Relaxed crystal structures

Hf4CoAg (F-43m), relaxed in PBEsol:
{"group": "F-43m", "cell": {"a": 12.165}, "sites": [["Hf", "24g", 0.5634, 0.25, 0.25], ["Hf", "24f", 0.1887, 0, 0], ["Hf", "16e", 0.352, 0.352, 0.352], ["Co", "16e", 0.1427, 0.1427, 0.1427], ["Ag", "16e", 0.584, 0.584, 0.584]]}

Hf4CoAg (P4/mmm), relaxed in PBEsol:
{"group": "P4/mmm", "cell": {"a": 3.155, "c": 11.13}, "sites": [["Hf", "2g", 0, 0, 0.3232], ["Hf", "2h", 0.5, 0.5, 0.1394], ["Co", "1a", 0, 0, 0], ["Ag", "1d", 0.5, 0.5, 0.5]]}

LiHf3As4 (P2/c), relaxed in r2SCAN:
{"group": "P2/c", "cell": {"a": 6.64, "b": 7.639, "c": 6.6, "beta": 109.57}, "sites": [["Li", "2e", 0, 0.1133, 0.25], ["Hf", "2e", 0, 0.6278, 0.25], ["Hf", "2f", 0.5, 0.375, 0.25], ["Hf", "2f", 0.5, 0.8791, 0.25], ["As", "4g", 0.2472, 0.3719, 0.4971], ["As", "4g", 0.25, 0.1264, 0.0009]]}

LiHf3As4 (Pm-3m), relaxed in r2SCAN:
{"group": "Pm-3m", "cell": {"a": 5.389}, "sites": [["Li", "1a", 0, 0, 0], ["Hf", "3c", 0, 0.5, 0.5], ["As", "1b", 0.5, 0.5, 0.5], ["As", "3d", 0.5, 0, 0]]}
